Relaxed structures from a DFT study of these cases:
- Fe on Ga's site with added H near the interface of amorphous SiO2 on amorphous InGaZnO4 (model 2)
- Fe on Ga's site near the interface of amorphous SiO2 on amorphous InGaZnO4 (model 2)

They can include metastable forms and reference structures, such as a clean host or a free molecule. Learned potentials proposed many of the starting structures, and made any amorphous part.

A periodic cell (FeGa19In20O150Si35Zn20, charge +1, net moment 4 μB), relaxed in HSE06:
245
Lattice="11 0 0 0 11 0 0 0 26.7144" pbc="T T T"
In 8.335 5.67 0.045
O 6.945 1.39 0.134
In 10.989 9.033 0.078
O 3.534 9.062 0.124
Zn 9.003 1.135 0.199
O 7.223 3.878 0.536
Zn 10.703 3.496 0.606
O 6.727 6.856 0.743
Zn 5.859 0.073 0.904
O 6.807 9.418 0.923
O 9.733 10.546 0.993
Ga 2.547 10.523 1.085
Zn 2.684 7.576 1.222
O 9.788 7.859 1.37
Zn 2.335 2.588 1.687
O 3.978 6.272 1.725
O 4.226 0.023 1.799
O 9.503 2.385 1.762
O 1.472 9.178 1.814
O 0.978 4.085 2.012
O 1.621 0.867 2.124
O 9.049 5.325 2.069
Zn 10.729 6.518 2.322
In 8.507 9.227 2.276
Zn 10.549 0.745 2.417
In 7.903 3.425 2.595
In 5.748 6.658 2.596
O 3.483 3.343 2.977
O 1.495 6.832 2.968
In 2.863 5.274 3.204
O 6.612 2.027 3.417
O 7.463 7.641 3.478
Ga 4.554 10.271 3.478
Ga 1.632 8.591 3.635
O 8.941 10.804 3.56
O 6.762 5.076 3.652
O 3.525 8.772 3.748
In 0.093 3.622 3.81
Ga 8.498 5.982 3.811
O 6.347 10.19 3.786
Zn 4.798 2.413 3.991
Zn 1.915 0.784 4.16
O 0.196 1.654 4.257
Ga 7.372 0.65 4.409
O 9.17 4.031 4.383
O 4.441 6.276 4.438
O 10.07 6.689 4.436
O 3.834 0.64 4.492
O 0.921 10.009 4.622
O 1.542 4.644 5.092
Zn 6.845 8.679 5.133
Zn 10.119 0.141 5.151
Ga 5.742 5.161 5.332
Ga 3.709 7.725 5.473
O 4.571 3.675 5.58
O 1.778 7.803 5.584
O 8.604 1.308 5.673
O 4.997 9.027 6.007
Ga 2.782 3.648 6.136
In 0.239 6.358 6.122
O 6.608 6.699 6.205
O 8.246 9.522 6.172
O 6.138 0.922 6.264
O 2.469 1.822 6.415
In 9.045 3.214 6.385
O 7.094 4.215 6.364
In 4.252 0.118 6.524
Ga 1.09 9.491 6.475
O 0.023 10.996 6.932
Zn 6.183 2.665 7.141
O 9.542 5.281 7.136
O 3.929 6.709 7.07
Zn 7.829 0.327 7.295
O 2.677 9.951 7.322
Ga 0.933 1.488 7.444
O 10.857 2.97 7.429
Ga 7.702 5.721 7.368
Zn 5.527 7.76 7.526
O 10.841 8.342 7.464
Ga 9.006 8.761 7.614
O 2.662 4.146 7.894
O 7.992 2.262 8.13
O 1.036 6.149 8.202
Ga 2.936 5.95 8.375
O 8.164 7.302 8.398
O 5.228 3.495 8.586
Zn 10.962 4.53 8.576
O 4.444 0.73 8.674
Zn 3.352 2.526 8.773
O 8.365 10.06 8.822
O 1.68 1.493 9.15
O 5.41 8.781 9.093
O 7.106 5.148 9.178
Ga 0.645 7.837 9.244
In 3.536 9.723 9.197
O 2.571 7.78 9.584
Ga 8.552 2.705 9.797
Fe 5.554 4.487 9.938
O 4.096 5.714 9.857
Ga 8.693 6.157 9.873
O 0.531 9.608 10.049
Zn 9.834 10.562 10.021
O 9.492 4.385 10.139
O 9.904 1.517 10.23
O 10.288 7.123 10.247
In 7.038 8.952 10.329
Ga 0.635 2.017 10.536
In 5.108 1.168 10.625
O 4.103 3.009 10.729
O 1.101 3.795 10.881
O 7.243 2.163 11.04
O 3.525 10.644 11.104
Ga 3.681 7.089 11.151
O 7.861 7.144 11.202
O 6.122 10.561 11.414
O 8.746 9.752 11.54
Ga 2.804 3.965 11.628
O 5.947 4.808 11.676
In 1.567 10.131 11.766
Zn 10.614 4.694 11.905
O 5.269 7.849 11.915
O 0.952 1.125 12.1
O 2.982 5.709 12.28
In 9.655 7.964 12.264
O 2.697 8.303 12.28
In 7.681 0.435 12.411
Zn 6.883 3.391 12.651
O 10.787 6.328 12.821
In 6.687 6.442 12.799
In 4.374 9.589 12.853
Zn 1.462 7.071 13.207
O 0.306 9.075 13.308
O 6.147 1.81 13.439
O 2.702 3.371 13.364
O 8.06 4.715 13.498
O 10.356 3.497 13.597
O 9.001 0.75 13.841
O 8.179 7.569 13.844
O 2.433 10.496 13.806
In 0.979 2.15 13.867
O 5.55 10.476 14.244
In 3.449 5.058 14.291
O 5.285 6.179 14.421
Si 1.13 9.865 14.498
Si 9.169 4.112 14.556
Si 5.596 1 14.754
O 0.165 0.077 15.008
Si 9.523 0.001 15.141
O 2.167 6.497 15.081
O 4.154 1.573 15.227
O 8.946 9.517 15.305
O 8.316 3.033 15.407
Si 8.17 8.119 15.365
O 4.03 8.211 15.573
O 1.655 2.549 15.692
O 9.818 5.056 15.721
Si 5.303 7.214 15.707
O 6.599 8.132 15.784
O 1.448 8.91 15.75
O 6.598 1.189 16.021
Si 3.164 2.433 16.144
Si 2.53 7.761 16.051
O 3.874 4.001 16.173
O 9.175 0.796 16.489
Si 7.986 1.879 16.482
O 8.879 7.272 16.521
O 5.091 6.227 16.965
Si 9.386 5.852 17.073
Si 4.651 4.754 17.447
O 2.581 7.513 17.623
O 3.144 1.937 17.658
O 5.915 3.893 17.855
O 8.216 5.087 17.881
O 7.979 2.448 17.987
O 10.55 6.15 18.15
O 0.75 0.779 18.415
Si 7.397 3.85 18.509
O 3.638 4.838 18.668
Si 2.018 1.76 18.798
Si 2.584 7.912 19.194
O 1.412 3.177 19.271
O 9.877 9.771 19.253
O 2.995 9.447 19.444
Si 10.863 0.043 19.57
Si 10.857 6.538 19.702
O 1.131 7.519 19.744
O 2.905 1.066 19.961
O 3.645 7.042 20.023
O 7.364 3.882 20.114
Si 3.794 5.453 20.169
O 9.932 1.126 20.354
O 9.7 7.423 20.424
O 0.13 5.143 20.493
Si 2.571 10.591 20.519
Si 9.302 8.984 20.596
O 0.975 10.501 20.626
Si 1.26 3.989 20.663
O 5.252 5.236 20.743
O 2.65 4.739 21.042
O 7.714 9.04 20.96
Si 6.497 4.447 21.364
Si 9.403 0.58 21.793
O 0.98 2.872 21.793
O 9.833 9.971 21.828
O 7.785 0.523 21.901
O 3.214 10.454 21.963
O 5.892 3.243 22.247
O 7.357 5.476 22.224
Si 7.264 9.996 22.221
O 5.674 9.865 22.307
O 10.042 1.51 22.941
Si 4.423 10.595 22.999
Si 0.456 2.266 23.183
O 4.875 1.097 23.355
O 9.613 4.975 23.406
O 8.824 7.386 23.375
Si 8.256 5.868 23.502
Si 5.312 2.619 23.597
O 7.857 9.709 23.712
O 1.381 1.22 24.025
O 3.96 3.355 24.166
O 0.462 3.476 24.237
O 0.929 6 24.298
Si 8.878 8.643 24.391
O 3.931 9.901 24.36
Si 10.767 4.889 24.502
O 6.452 2.789 24.748
O 3.211 7.352 24.796
O 7.52 5.609 24.886
O 10.307 9.151 24.863
Si 2.058 6.375 25.391
Si 4.013 8.649 25.36
O 5.587 8.287 25.473
Si 1.202 1.272 25.647
Si 3.464 3.522 25.69
O 8.172 8.143 25.797
O 2.776 4.965 25.899
O 10.206 4.901 26.046
O 10.783 1.823 26.192
O 2.369 2.379 26.24
O 1.538 10.818 26.257
Si 6.344 2.852 26.364
O 1.317 7.141 26.605
Si 6.755 8.2 26.551
O 4.747 3.154 26.654

A periodic cell (FeGa19In20O150Si35Zn20, net moment 5 μB), relaxed in HSE06:
245
Lattice="11 0 0 0 11 0 0 0 26.7144" pbc="T T T"
O 6.947 1.399 0.128
In 8.34 5.684 0.052
In 10.995 9.039 0.08
O 3.53 9.065 0.125
Zn 9.008 1.142 0.206
O 7.222 3.891 0.53
Zn 10.702 3.507 0.62
O 6.722 6.867 0.735
Zn 5.875 0.095 0.941
O 6.817 9.435 0.911
O 9.746 10.552 0.986
Ga 2.543 10.535 1.105
Zn 2.681 7.578 1.229
O 9.78 7.859 1.352
O 9.492 2.39 1.746
Zn 2.33 2.582 1.729
O 3.982 6.272 1.715
O 4.229 0.025 1.8
O 1.465 9.182 1.81
O 0.975 4.079 2.027
O 9.052 5.327 2.056
O 1.633 0.865 2.152
Zn 10.724 6.535 2.331
In 8.511 9.236 2.272
Zn 10.554 0.753 2.429
In 7.899 3.425 2.594
In 5.746 6.662 2.596
O 1.505 6.84 2.938
O 3.507 3.357 2.974
In 2.866 5.28 3.206
O 6.601 2.024 3.392
O 7.473 7.643 3.456
Ga 4.554 10.274 3.481
O 8.924 10.82 3.538
O 6.761 5.076 3.643
Ga 1.633 8.595 3.636
O 3.527 8.772 3.735
In 0.09 3.633 3.837
Ga 8.5 5.983 3.802
O 6.351 10.195 3.77
Zn 4.8 2.411 4.016
O 0.156 1.655 4.223
Zn 1.908 0.83 4.261
Ga 7.352 0.668 4.427
O 9.155 4.056 4.374
O 4.447 6.276 4.427
O 10.081 6.696 4.404
O 3.854 0.635 4.508
O 0.913 10.016 4.613
Zn 10.086 0.117 5.141
O 1.55 4.664 5.083
Zn 6.879 8.687 5.12
Ga 5.742 5.154 5.328
Ga 3.711 7.729 5.466
O 1.779 7.792 5.543
O 8.617 1.346 5.645
O 4.568 3.672 5.587
O 5.029 9.017 5.979
Ga 2.775 3.644 6.137
In 0.246 6.362 6.11
O 6.633 6.722 6.147
O 8.302 9.567 6.11
O 6.168 0.952 6.241
O 2.35 1.838 6.278
In 9.019 3.246 6.387
O 7.054 4.224 6.398
In 4.306 0.066 6.521
Ga 1.087 9.501 6.462
O -0.001 -0.001 6.916
O 3.94 6.707 7.048
O 9.548 5.318 7.085
Zn 6.162 2.683 7.238
Zn 7.861 0.387 7.286
Ga 7.735 5.788 7.327
O 2.689 9.892 7.263
Ga 0.886 1.516 7.408
O 10.863 3.034 7.38
O 10.86 8.347 7.444
Zn 5.549 7.745 7.505
Ga 9.036 8.836 7.585
O 2.806 4.144 7.891
O 8.054 2.278 8.128
O 1.037 6.115 8.171
O 8.2 7.392 8.348
Ga 2.935 5.977 8.372
O 4.392 0.606 8.592
Zn 10.916 4.546 8.6
O 8.36 10.118 8.791
Zn 3.322 2.534 8.87
O 5.405 3.043 8.959
O 1.639 1.496 9.092
O 7.171 5.252 9.071
O 5.408 8.74 9.071
Ga 0.631 7.841 9.229
In 3.532 9.706 9.175
O 2.534 7.771 9.551
Ga 8.586 2.712 9.811
O 4.111 5.771 9.832
Ga 8.682 6.196 9.826
Fe 5.615 4.625 9.941
O 0.472 9.592 10.05
Zn 9.805 10.586 10.034
O 9.481 4.402 10.132
O 9.938 1.522 10.199
O 10.292 7.099 10.234
In 7.016 8.976 10.306
In 5.274 1.347 10.389
Ga 0.668 2.006 10.539
O 3.759 2.72 10.835
O 1.04 3.796 10.913
O 7.336 2.18 11.102
Ga 3.662 7.088 11.15
O 3.466 10.579 11.058
O 7.847 7.148 11.186
O 6.085 10.655 11.295
O 8.697 9.75 11.531
Ga 2.741 3.913 11.692
In 1.548 10.115 11.742
O 5.905 4.771 11.793
Zn 10.569 4.682 11.924
O 5.262 7.875 11.891
O 0.921 1.107 12.111
In 9.631 7.963 12.249
O 2.973 5.686 12.268
O 2.672 8.27 12.281
In 7.614 0.423 12.433
Zn 6.909 3.405 12.701
O 10.749 6.325 12.836
In 6.664 6.445 12.788
In 4.365 9.653 12.751
Zn 1.439 7.049 13.189
O 0.284 9.07 13.299
O 6.195 1.83 13.498
O 2.634 3.412 13.46
O 10.345 3.455 13.625
O 8.086 4.729 13.565
O 8.141 7.594 13.839
O 2.425 10.486 13.796
O 8.945 0.672 13.873
In 0.969 2.116 13.891
O 5.569 10.476 14.178
In 3.47 5.092 14.28
O 5.275 6.23 14.436
Si 1.122 9.856 14.481
Si 9.18 4.08 14.595
Si 5.612 0.982 14.758
O 0.155 0.066 15.002
O 2.171 6.511 15.081
O 4.169 1.546 15.241
Si 9.518 10.957 15.163
O 8.314 3.005 15.449
Si 8.159 8.094 15.376
O 8.993 9.46 15.379
O 4.023 8.24 15.639
O 1.649 2.458 15.736
Si 5.295 7.244 15.733
O 1.431 8.915 15.749
O 9.868 4.989 15.771
O 6.597 8.155 15.824
O 6.6 1.124 16.048
Si 3.172 2.416 16.141
Si 2.515 7.772 16.056
O 3.874 3.993 16.167
O 9.182 0.761 16.513
Si 7.982 1.832 16.501
O 8.836 7.188 16.506
O 5.09 6.226 16.975
Si 9.402 5.809 17.09
Si 4.656 4.744 17.435
O 2.531 7.506 17.631
O 3.182 1.953 17.675
O 5.93 3.892 17.84
O 8.263 5.029 17.928
O 7.955 2.392 18.013
O 10.558 6.171 18.161
O 0.769 0.782 18.415
Si 7.398 3.809 18.519
O 3.655 4.822 18.669
Si 2.039 1.766 18.792
Si 2.576 7.91 19.194
O 1.42 3.178 19.272
O 9.89 9.774 19.255
O 2.992 9.446 19.442
Si 10.875 0.05 19.565
Si 10.861 6.542 19.715
O 1.137 7.52 19.785
O 2.915 1.068 19.965
O 3.654 7.043 20.005
O 7.342 3.846 20.124
Si 3.803 5.454 20.159
O 9.941 1.131 20.348
O 9.7 7.428 20.434
O 0.131 5.139 20.498
Si 2.576 10.593 20.517
Si 9.309 8.991 20.596
O 0.98 10.509 20.631
Si 1.268 3.991 20.662
O 5.256 5.249 20.751
O 2.655 4.749 21.037
O 7.72 9.054 20.956
Si 6.491 4.44 21.368
Si 9.412 0.588 21.789
O 0.996 2.873 21.793
O 9.839 9.979 21.827
O 7.794 0.534 21.898
O 3.221 10.451 21.96
O 7.366 5.46 22.224
Si 7.272 10.008 22.22
O 5.869 3.246 22.251
O 5.682 9.876 22.309
O 10.052 1.518 22.936
Si 4.424 10.596 23.001
Si 0.468 2.27 23.185
O 4.869 1.099 23.36
O 9.625 4.984 23.402
O 8.816 7.39 23.366
Si 8.262 5.867 23.501
Si 5.301 2.623 23.605
O 7.869 9.719 23.708
O 1.386 1.224 24.03
O 3.949 3.357 24.174
O 0.471 3.484 24.232
O 0.939 6.005 24.292
Si 8.882 8.644 24.388
O 3.927 9.9 24.357
Si 10.776 4.896 24.503
O 6.448 2.796 24.746
O 3.219 7.354 24.793
O 7.531 5.609 24.885
O 10.314 9.142 24.857
Si 2.063 6.382 25.391
Si 4.013 8.654 25.365
O 5.59 8.3 25.468
Si 1.205 1.281 25.655
Si 3.46 3.526 25.701
O 8.17 8.148 25.787
O 2.776 4.971 25.901
O 10.213 4.906 26.043
O 10.784 1.835 26.186
O 2.368 2.386 26.246
O 1.543 10.828 26.265
Si 6.345 2.86 26.365
Si 6.755 8.213 26.549
O 1.32 7.152 26.596
O 4.748 3.16 26.655

A periodic cell (FeGa19In20O150Si35Zn20, charge +2, net moment 3 μB), relaxed in HSE06:
245
Lattice="11 0 0 0 11 0 0 0 26.7144" pbc="T T T"
In 8.317 5.652 0.031
O 6.936 1.385 0.136
In 0.048 8.983 0.079
O 3.524 9.065 0.119
Zn 8.965 1.17 0.223
O 7.206 3.866 0.543
Zn 10.669 3.502 0.599
O 6.727 6.846 0.755
Zn 5.856 0.058 0.883
O 6.78 9.391 0.934
Ga 2.565 10.531 1.088
O 9.692 10.557 1.062
Zn 2.7 7.576 1.222
O 9.815 7.827 1.332
Zn 2.296 2.64 1.638
O 3.973 6.255 1.725
O 4.246 0.007 1.813
O 9.491 2.374 1.77
O 1.472 9.198 1.815
O 0.925 4.125 1.998
O 1.659 0.893 2.126
O 9.028 5.321 2.065
Zn 10.745 6.467 2.292
In 8.467 9.093 2.25
Zn 10.656 0.793 2.392
In 7.894 3.418 2.597
In 5.739 6.631 2.596
O 3.393 3.363 2.988
O 1.497 6.858 2.955
In 2.854 5.31 3.234
O 6.544 2.083 3.442
O 9.182 10.685 3.376
O 7.45 7.631 3.493
Ga 4.591 10.266 3.488
Ga 1.641 8.61 3.637
O 6.76 5.072 3.662
O 3.546 8.778 3.742
In 0.104 3.648 3.822
Ga 8.502 5.957 3.817
O 6.413 10.24 3.81
Zn 4.725 2.47 3.967
Zn 1.952 0.827 4.191
O 0.211 1.674 4.241
O 9.162 4.013 4.373
O 4.447 6.288 4.44
O 10.079 6.665 4.416
O 3.884 0.644 4.503
Ga 7.099 0.778 4.606
O 0.961 10.041 4.632
Zn 10.155 0.133 5.112
O 1.538 4.667 5.1
Zn 6.865 8.673 5.159
Ga 5.738 5.16 5.342
Ga 3.716 7.74 5.477
O 8.606 1.254 5.565
O 4.551 3.692 5.576
O 1.784 7.815 5.568
O 5.013 9.048 6.001
Ga 2.768 3.658 6.149
In 0.24 6.369 6.125
O 8.303 9.527 6.142
O 6.611 6.691 6.207
O 6.141 0.939 6.295
O 2.451 1.819 6.37
In 9.053 3.199 6.357
O 7.099 4.197 6.356
Ga 1.091 9.496 6.481
In 4.221 0.136 6.551
O 0.01 0.005 6.917
O 9.546 5.27 7.108
O 3.929 6.717 7.066
Zn 6.205 2.683 7.207
Zn 7.919 0.315 7.318
O 2.673 9.945 7.335
Ga 0.932 1.488 7.439
O 10.863 2.973 7.386
Ga 7.715 5.709 7.364
Zn 5.531 7.753 7.532
O 10.852 8.338 7.452
Ga 9.019 8.745 7.612
O 2.655 4.152 7.902
O 8.03 2.231 8.094
O 1.034 6.147 8.193
Ga 2.937 5.965 8.383
O 8.169 7.29 8.383
O 5.215 3.503 8.593
Zn 10.965 4.523 8.566
O 4.445 0.738 8.662
Zn 3.35 2.549 8.808
O 8.383 10.043 8.813
O 1.683 1.502 9.134
O 5.42 8.79 9.082
O 7.13 5.123 9.166
Ga 0.652 7.831 9.25
In 3.538 9.71 9.212
O 2.578 7.76 9.577
Ga 8.564 2.694 9.789
O 4.125 5.727 9.848
Fe 5.564 4.5 9.945
Ga 8.7 6.148 9.872
O 0.545 9.604 10.042
Zn 9.835 10.544 10.042
O 9.508 4.372 10.115
O 9.918 1.504 10.194
O 10.283 7.127 10.235
In 7.023 8.934 10.357
Ga 0.641 2.009 10.535
In 5.101 1.168 10.636
O 4.097 3.005 10.738
O 1.106 3.788 10.875
O 7.248 2.162 11.019
O 3.526 10.642 11.103
Ga 3.696 7.079 11.165
O 7.863 7.127 11.201
O 6.12 10.563 11.404
O 8.737 9.741 11.542
Ga 2.798 3.953 11.647
O 5.962 4.812 11.665
In 1.567 10.126 11.772
Zn 10.624 4.681 11.91
O 5.286 7.857 11.91
O 0.953 1.121 12.098
O 3 5.698 12.282
In 9.657 7.957 12.271
O 2.706 8.296 12.274
In 7.66 0.419 12.435
Zn 6.903 3.388 12.643
O 10.8 6.325 12.803
In 6.697 6.439 12.815
In 4.367 9.582 12.875
Zn 1.468 7.069 13.218
O 0.313 9.068 13.306
O 6.141 1.82 13.427
O 2.69 3.367 13.377
O 8.069 4.72 13.483
O 10.358 3.499 13.595
O 9.013 0.759 13.826
O 8.188 7.569 13.845
O 2.438 10.485 13.805
In 0.969 2.141 13.879
O 5.577 10.486 14.225
In 3.446 5.049 14.308
O 5.285 6.177 14.416
Si 1.132 9.861 14.502
Si 9.173 4.12 14.554
Si 5.6 1.009 14.752
O 0.167 0.078 14.998
Si 9.523 0.011 15.134
O 2.168 6.499 15.082
O 4.153 1.564 15.226
O 8.936 9.531 15.291
O 8.313 3.042 15.397
Si 8.174 8.126 15.367
O 4.033 8.213 15.561
O 1.655 2.537 15.699
O 9.817 5.069 15.713
Si 5.304 7.211 15.706
O 6.602 8.126 15.779
O 1.448 8.91 15.754
O 6.604 1.201 16.013
Si 2.535 7.764 16.055
Si 3.164 2.422 16.151
O 3.874 3.991 16.178
O 9.181 0.81 16.479
Si 7.99 1.893 16.48
O 8.895 7.29 16.52
O 5.083 6.222 16.959
Si 9.387 5.862 17.07
Si 4.646 4.751 17.453
O 2.593 7.52 17.626
O 3.145 1.928 17.665
O 5.912 3.894 17.867
O 8.204 5.102 17.863
O 7.985 2.463 17.983
O 10.548 6.145 18.153
O 0.748 0.774 18.419
Si 7.399 3.864 18.508
O 3.63 4.841 18.669
Si 2.016 1.756 18.804
Si 2.584 7.914 19.199
O 1.409 3.172 19.277
O 9.872 9.767 19.259
O 2.993 9.449 19.454
Si 10.858 0.04 19.573
Si 10.857 6.537 19.704
O 1.127 7.522 19.739
O 2.9 1.066 19.972
O 3.638 7.041 20.033
O 7.38 3.906 20.114
Si 3.789 5.452 20.172
O 9.925 1.122 20.355
O 9.699 7.417 20.432
O 0.133 5.144 20.498
Si 2.563 10.591 20.527
Si 9.299 8.978 20.599
O 0.967 10.5 20.635
Si 1.26 3.988 20.665
O 5.25 5.238 20.742
O 2.652 4.732 21.049
O 7.71 9.026 20.965
Si 6.507 4.47 21.359
Si 9.39 0.576 21.79
O 0.974 2.878 21.805
O 9.822 9.967 21.836
O 7.773 0.516 21.9
O 3.2 10.459 21.977
O 7.356 5.516 22.219
Si 7.254 9.989 22.216
O 5.916 3.262 22.253
O 5.664 9.854 22.304
O 10.024 1.507 22.942
Si 4.422 10.599 22.992
Si 0.438 2.259 23.181
O 4.888 1.1 23.343
O 9.596 4.963 23.406
O 8.87 7.39 23.414
Si 8.257 5.883 23.499
Si 5.319 2.622 23.584
O 7.837 9.702 23.716
O 1.355 1.207 24.031
O 3.958 3.346 24.157
O 0.439 3.457 24.257
O 0.915 5.992 24.302
Si 8.867 8.662 24.41
O 3.938 9.918 24.37
Si 10.752 4.879 24.498
O 6.447 2.79 24.752
O 3.188 7.362 24.784
O 7.503 5.626 24.878
O 10.27 9.224 24.922
Si 3.999 8.652 25.348
Si 2.055 6.365 25.38
O 5.565 8.259 25.474
Si 1.178 1.262 25.647
Si 3.455 3.513 25.675
O 8.156 8.151 25.81
O 2.777 4.961 25.89
O 10.19 4.9 26.044
O 10.76 1.794 26.222
O 2.344 2.382 26.234
O 1.518 10.813 26.278
Si 6.325 2.846 26.361
Si 6.732 8.18 26.545
O 1.326 7.131 26.608
O 4.727 3.136 26.655

A periodic cell (FeGa19In20O150Si35Zn20, charge -1, net moment 4 μB), relaxed in HSE06:
245
Lattice="11 0 0 0 11 0 0 0 26.7144" pbc="T T T"
O 6.95 1.394 0.118
In 8.345 5.69 0.075
O 3.517 9.048 0.12
In 10.995 9.025 0.087
Zn 9.011 1.124 0.206
O 7.218 3.89 0.533
Zn 10.696 3.494 0.622
O 6.715 6.872 0.742
O 6.82 9.441 0.912
Zn 5.897 0.115 0.995
O 9.748 10.534 0.986
Ga 2.54 10.521 1.109
Zn 2.675 7.559 1.238
O 9.764 7.837 1.339
O 9.481 2.373 1.733
Zn 2.325 2.563 1.746
O 3.984 6.26 1.725
O 1.463 9.166 1.814
O 4.23 10.998 1.805
O 0.973 4.05 2.02
O 9.054 5.309 2.058
O 1.637 0.846 2.152
In 8.502 9.215 2.284
Zn 10.551 0.734 2.435
Zn 10.711 6.536 2.357
In 7.891 3.399 2.599
In 5.741 6.65 2.615
O 3.534 3.348 2.946
O 1.508 6.825 2.922
In 2.868 5.263 3.221
O 6.594 1.977 3.362
O 7.474 7.613 3.461
Ga 4.553 10.238 3.483
O 8.916 10.8 3.535
O 6.753 5.05 3.633
Ga 1.648 8.569 3.652
O 3.535 8.737 3.75
In 0.086 3.614 3.835
Ga 8.498 5.949 3.817
O 6.352 10.157 3.76
Zn 4.795 2.376 4.01
O 0.14 1.631 4.195
Zn 1.904 0.816 4.303
Ga 7.338 0.643 4.45
O 9.148 4.038 4.361
O 10.082 6.681 4.394
O 3.865 0.598 4.517
O 4.44 6.251 4.455
O 0.913 9.989 4.617
O 1.551 4.652 5.041
Zn 10.079 0.086 5.142
Zn 6.887 8.651 5.132
Ga 5.747 5.117 5.332
Ga 3.708 7.684 5.525
O 1.784 7.753 5.542
O 8.636 1.34 5.633
O 4.557 3.646 5.561
O 5.051 8.954 5.996
Ga 2.763 3.625 6.103
In 0.228 6.36 6.131
O 6.64 6.673 6.15
O 8.32 9.547 6.089
O 6.201 0.912 6.186
O 2.303 1.829 6.202
In 9.029 3.235 6.394
O 7.061 4.183 6.37
Ga 1.085 9.493 6.471
In 4.353 10.993 6.517
O 0.004 10.997 6.91
O 9.555 5.309 7.051
O 3.938 6.671 7.126
Zn 6.167 2.647 7.217
O 2.702 9.841 7.241
Zn 7.889 0.397 7.293
Ga 0.888 1.52 7.395
O 10.874 3.042 7.372
Ga 7.74 5.738 7.35
O 10.852 8.341 7.43
Zn 5.587 7.676 7.534
Ga 9.024 8.819 7.583
O 2.716 4.136 7.839
O 8.062 2.271 8.124
O 1.015 6.134 8.193
O 8.176 7.385 8.338
Ga 2.897 5.927 8.43
O 4.486 0.466 8.553
Zn 10.961 4.526 8.64
O 8.367 10.122 8.774
Zn 3.325 2.596 8.866
O 5.314 2.978 8.856
O 1.679 1.502 9.052
O 7.281 5.145 9.07
O 5.41 8.637 9.111
Ga 0.623 7.854 9.241
In 3.557 9.667 9.175
O 2.536 7.783 9.578
Ga 8.599 2.767 9.802
Ga 8.673 6.188 9.84
Fe 5.598 4.586 9.976
O 3.76 5.529 10.047
O 0.471 9.614 10.021
Zn 9.816 10.634 10.011
O 9.98 1.57 10.134
O 9.545 4.415 10.152
O 10.265 7.137 10.236
In 5.272 1.373 10.331
In 7.02 8.995 10.305
Ga 0.72 2.06 10.503
O 3.701 2.646 10.831
O 1.096 3.856 10.856
O 3.457 10.594 11.031
O 7.356 2.229 11.094
Ga 3.587 7.108 11.195
O 7.827 7.162 11.189
O 6.093 10.688 11.273
Ga 2.871 4.1 11.533
O 8.703 9.783 11.507
In 1.535 10.149 11.725
Zn 10.63 4.717 11.923
O 5.207 7.891 11.89
O 5.749 4.826 11.951
O 0.891 1.132 12.065
In 9.613 7.994 12.252
O 2.635 8.351 12.314
In 7.631 0.478 12.398
O 2.856 5.81 12.379
Zn 6.853 3.46 12.692
In 4.353 9.7 12.727
In 6.625 6.48 12.796
O 10.727 6.366 12.85
Zn 1.42 7.084 13.246
O 2.746 3.461 13.33
O 0.259 9.131 13.301
O 6.228 1.838 13.494
O 10.401 3.474 13.606
O 8.112 4.723 13.567
In 1.106 2.193 13.789
O 8.102 7.636 13.843
O 2.396 10.584 13.792
O 8.911 0.635 13.897
O 5.537 10.492 14.184
In 3.51 5.115 14.256
O 5.28 6.292 14.495
Si 1.112 9.913 14.476
Si 9.218 4.074 14.573
Si 5.622 1 14.744
O 0.151 0.098 15.04
O 2.201 6.526 15.12
O 4.189 1.593 15.229
Si 9.524 10.953 15.181
Si 8.155 8.108 15.387
O 9.038 9.441 15.418
O 8.37 2.995 15.451
O 1.689 2.558 15.666
O 4.03 8.295 15.71
O 1.445 8.946 15.725
O 9.903 4.979 15.767
Si 5.301 7.3 15.783
O 6.606 8.209 15.877
O 6.597 1.148 16.046
Si 3.195 2.469 16.119
Si 2.517 7.803 16.068
O 3.91 4.033 16.174
O 9.163 0.737 16.541
Si 7.99 1.833 16.494
O 8.814 7.155 16.493
O 5.103 6.28 17.033
Si 9.427 5.799 17.075
Si 4.676 4.785 17.442
O 3.158 1.972 17.644
O 2.495 7.539 17.65
O 5.95 3.934 17.85
O 7.946 2.391 18.013
O 8.317 5.015 17.952
O 10.579 6.197 18.147
O 0.761 0.794 18.405
Si 7.416 3.814 18.521
O 3.664 4.823 18.676
Si 2.033 1.781 18.77
Si 2.567 7.921 19.21
O 1.411 3.186 19.265
O 9.897 9.778 19.251
O 2.991 9.454 19.469
Si 10.87 0.064 19.556
Si 10.86 6.55 19.706
O 1.135 7.527 19.82
O 2.918 1.084 19.939
O 3.651 7.047 20.011
O 7.344 3.852 20.13
Si 3.799 5.458 20.162
O 9.925 1.136 20.339
O 9.691 7.43 20.423
O 0.12 5.143 20.489
Si 2.574 10.62 20.516
Si 9.307 8.994 20.587
O 0.977 10.543 20.631
Si 1.259 3.997 20.655
O 5.247 5.249 20.773
O 7.718 9.058 20.948
O 2.644 4.754 21.035
Si 6.487 4.435 21.372
Si 9.406 0.59 21.781
O 0.989 2.875 21.786
O 9.836 9.981 21.819
O 7.788 0.534 21.895
O 3.222 10.5 21.961
O 5.868 3.229 22.246
O 7.355 5.45 22.244
Si 7.268 10.007 22.215
O 5.678 9.874 22.303
O 10.047 1.518 22.927
Si 4.425 10.597 23.006
Si 0.465 2.267 23.179
O 4.891 1.088 23.391
O 9.623 4.984 23.404
O 8.806 7.388 23.366
Si 8.259 5.863 23.513
Si 5.309 2.619 23.611
O 7.869 9.718 23.701
O 1.381 1.216 24.021
O 3.953 3.35 24.169
O 0.468 3.479 24.226
O 0.94 5.995 24.289
O 3.914 9.88 24.344
Si 8.876 8.641 24.39
Si 10.774 4.89 24.506
O 6.459 2.809 24.745
O 3.225 7.337 24.787
O 7.54 5.61 24.903
O 10.311 9.131 24.858
Si 2.066 6.37 25.388
Si 4.008 8.642 25.365
O 5.587 8.301 25.469
Si 1.205 1.268 25.65
Si 3.46 3.513 25.7
O 8.159 8.153 25.785
O 2.778 4.959 25.896
O 10.212 4.897 26.042
O 10.783 1.823 26.174
O 2.368 2.372 26.232
O 1.545 10.817 26.259
Si 6.35 2.858 26.365
O 4.75 3.147 26.647
O 1.322 7.143 26.589
Si 6.749 8.217 26.556
